Relaxed surfaces of LiGaGe2Se6 (Cc)

Miller indices refer to the conventional cell with roughly a = 7.3 Å, b = 12.8 Å, c = 12.7 Å, beta = 106.2°. A slab's termination, or an adsorbate's site, needn't be the most stable one. Unless it was free, the lattice is the bulk crystal's, which may come from another functional.

A (11-1) slab (4 Ga, 8 Ge, 4 Li and 24 Se atoms), relaxed in r2SCAN with the first 13 atoms held:
40
Lattice="7.2363 0 0 -2.0785 12.5031 0 0 0 25.8836" pbc="T T F"
Se -0.417 9.548 10.87
Se 5.152 6.079 12.03
Se 1.491 6.293 12.001
Li 5.797 2.083 12.608
Se 3.227 2.875 12.569
Se 0.463 0.078 12.862
Se 2.214 11.755 13.022
Li 5.816 8.51 13.192
Ge 2.636 0.825 13.531
Se 3.273 8.299 14.443
Ga 2.079 10.345 14.977
Se -0.301 6.115 15.052
Se -0.296 9.917 15.189
Se -1.041 10.052 7.024
Ge -1.66 12.342 7.548
Li 1.996 6.52 7.886
Se -0.484 6.456 8.443
Ga 5.751 8.676 8.887
Se 3.21 4.402 9.007
Se 3.348 8.245 9.252
Se 2.48 0.52 9.415
Se 4.038 12.011 9.524
Ga 2.084 2.727 10.409
Se -0.301 3.139 10.374
Ge 3.337 6.245 10.498
Ge -0.255 5.494 10.592
Ge -1.205 11.747 10.664
Se 6.18 2.486 15.107
Se 2.504 1.177 15.909
Se 3.198 4.977 16.051
Ga 5.523 4.57 16.236
Ge 4.849 1.095 16.518
Ge -0.295 7.965 16.515
Li 1.145 3.323 16.649
Ge 3.297 7.29 16.572
Se 3.326 11.364 16.782
Se 1.526 7.894 18.033
Se 5.092 7.919 18.001
Se 6.422 3.985 18.393
Se 5.036 2.09 18.685

A (11-1) slab (8 Ga, 16 Ge, 8 Li and 48 Se atoms), relaxed in r2SCAN with the first 24 atoms held:
80
Lattice="12.6747 0 0 2.3733 14.2766 0 0 0 26.044" pbc="T T F"
Se 10.674 5.984 11.03
Se 11.861 13.122 11.03
Se 6.339 1.059 12.19
Se 7.15 4.636 12.161
Se 7.525 8.198 12.19
Se 8.337 11.774 12.161
Se 3.494 3.483 12.73
Se 4.681 10.621 12.73
Li 2.291 1.078 12.769
Li 3.477 8.217 12.769
Se 1.188 6.668 13.022
Se 2.375 13.807 13.022
Se 12.419 3.026 13.182
Se 13.606 10.165 13.182
Li 8.628 0.005 13.352
Li 9.815 7.144 13.352
Ge 1.568 4.403 13.692
Ge 2.755 11.541 13.692
Se 8.836 2.549 14.603
Se 10.023 9.687 14.603
Ga 11.05 3.391 15.137
Ga 12.237 10.529 15.137
Se 7.268 6.432 15.212
Se 8.455 13.57 15.212
Se 0.818 1.063 6.088
Se 12.359 13.89 7.146
Se 11.26 6.503 7.182
Ge 12.03 0.599 7.603
Ge 13.623 6.745 7.697
Li 7.224 4.107 8.023
Li 8.424 11.224 8.039
Se 7.625 6.551 8.604
Se 8.8 13.698 8.609
Ga 9.982 7.171 9.045
Ga 8.721 0.105 9.122
Se 4.972 3.235 9.165
Se 6.18 10.382 9.169
Se 8.731 2.525 9.429
Se 9.942 9.621 9.392
Se 1.283 4.608 9.568
Se 2.49 11.692 9.611
Se 13.556 8.322 9.674
Se 12.345 1.291 9.841
Se 4.324 6.916 10.531
Se 5.506 14.041 10.543
Ga 3.518 4.631 10.572
Ga 4.695 11.751 10.568
Ge 6.755 2.843 10.668
Ge 7.979 9.955 10.653
Ge 12.971 6.405 10.824
Ge 6.639 6.49 10.753
Ge 14.189 13.459 10.801
Ge 7.811 13.627 10.769
Se 2.593 0.612 15.308
Se 3.737 7.612 15.307
Se 10.987 5.792 15.385
Se 12.205 12.919 15.487
Ge 2.368 9.302 15.924
Se 5.601 3.218 16.046
Se 2.017 4.501 16.042
Se 3.14 11.532 16.031
Ga 4.764 1.012 16.309
Se 6.654 10.004 16.29
Ge 1.491 2.241 16.638
Ge 7.818 2.682 16.719
Ge 9.041 6.066 16.685
Ge 8.943 9.682 16.713
Ge 10.229 13.249 16.718
Ga 5.897 7.707 16.815
Se 11.877 2.001 16.945
Se 13.012 9.011 16.894
Li 6.988 12.266 17.482
Li 4.45 4.68 17.863
Se 8.127 0.803 18.178
Se 8.734 4.269 18.204
Se 9.474 7.895 18.161
Se 9.6 11.488 18.199
Se 4.346 0.522 18.629
Se 2.55 2.07 18.807
Se 5.205 6.853 18.774

A (110) slab (4 Ga, 8 Ge, 4 Li and 24 Se atoms), relaxed in r2SCAN with the first 11 atoms held:
40
Lattice="7.2363 0 0 1.5253 12.2603 0 0 0 26.0941" pbc="T T F"
Se 4.753 11.236 10.911
Se 5.152 2.035 12.006
Se 1.491 2.236 12.086
Se 6.819 5.628 12.689
Se 3.797 8.174 12.953
Se 7.616 9.377 13.141
Ge 6.03 7.67 13.57
Li 5.816 3.588 14.208
Se 6.936 0.589 14.66
Ga 7.262 10.796 15.079
Se 3.273 2.792 15.196
Se 4.145 10.691 7.038
Ge 3.59 8.444 7.605
Se 3.218 2.004 8.522
Li 1.995 4.338 8.539
Ga 3.674 12.071 8.912
Se 6.734 4.069 9.042
Se 6.99 0.21 9.145
Se 5.748 7.878 9.484
Se 2.062 8.653 9.637
Ge 6.986 2.163 10.465
Se 3.269 5.197 10.601
Ga 5.656 5.66 10.561
Li 7.349 10.481 10.581
Ge 3.327 2.847 10.72
Ge 4.064 9.023 10.772
Se 4.908 11.302 15.143
Se 2.038 6.43 15.209
Se 5.614 7.299 15.904
Li 3.579 9.212 15.93
Ga 1.98 4.365 16.514
Ge 3.365 0.903 16.625
Se 6.851 3.808 16.551
Ge 7.886 7.524 16.733
Ge 6.964 1.484 16.828
Se 8.439 9.807 16.957
Se 1.566 0.785 18.161
Se 5.133 0.848 18.2
Se 2.641 5.128 18.674
Se 7.982 6.493 18.886

A (100) slab (6 Ga, 12 Ge, 6 Li and 36 Se atoms), relaxed in r2SCAN with the first 28 atoms held:
60
Lattice="12.3548 0 0 0 12.5418 0 0 0 25.0393" pbc="T T F"
Ge 8.356 3.09 10.441
Ge 2.178 9.451 10.441
Se 1.441 1.011 10.529
Se 7.618 11.531 10.529
Li 4.278 2.525 10.856
Li 10.456 10.017 10.856
Se 8.58 5.38 11.012
Se 2.403 7.162 11.012
Ga 11.61 1.625 11.35
Ga 5.433 10.917 11.35
Se 4.666 0.393 12.449
Se 10.844 12.148 12.449
Ge 2.351 0.045 12.457
Ge 8.529 12.496 12.457
Se 7.939 2.265 12.659
Se 11.711 3.656 12.666
Se 5.534 8.886 12.666
Se 1.762 10.277 12.659
Se 3.174 4.162 12.9
Se 9.352 8.38 12.9
Ge 1.285 3.18 13.939
Ge 7.462 9.361 13.939
Se 6.725 5.26 14.027
Se 0.547 7.282 14.027
Li 9.562 3.746 14.354
Li 3.385 8.796 14.354
Se 1.509 0.891 14.511
Se 7.687 11.651 14.511
Se 8.696 5.35 7.203
Se 2.519 7.191 7.203
Li 10.658 3.808 7.769
Li 4.481 8.734 7.769
Ga 6.975 5.153 8.856
Ga 0.797 7.389 8.856
Se 2.985 3.874 9.031
Se 9.162 8.668 9.031
Ge 3.543 6.038 9.054
Ge 9.721 6.504 9.054
Se 6.371 2.891 9.165
Se 0.193 9.651 9.165
Se 11.856 5.488 9.251
Se 5.678 7.054 9.251
Se 10.162 1.96 9.399
Se 3.984 10.582 9.399
Ga 4.492 4.61 14.855
Ga 10.67 7.931 14.855
Se 9.934 5.926 15.932
Ge 1.453 6.185 15.95
Ge 7.631 6.357 15.95
Se 3.757 6.616 15.932
Se 4.774 2.523 16.033
Se 10.951 10.019 16.033
Se 8.768 2.111 16.21
Se 0.885 3.916 16.167
Se 7.063 8.626 16.167
Se 2.59 10.43 16.21
Ge 6.903 3.282 16.43
Ge 0.726 9.26 16.43
Se 6.81 5.209 17.829
Se 0.632 7.333 17.829
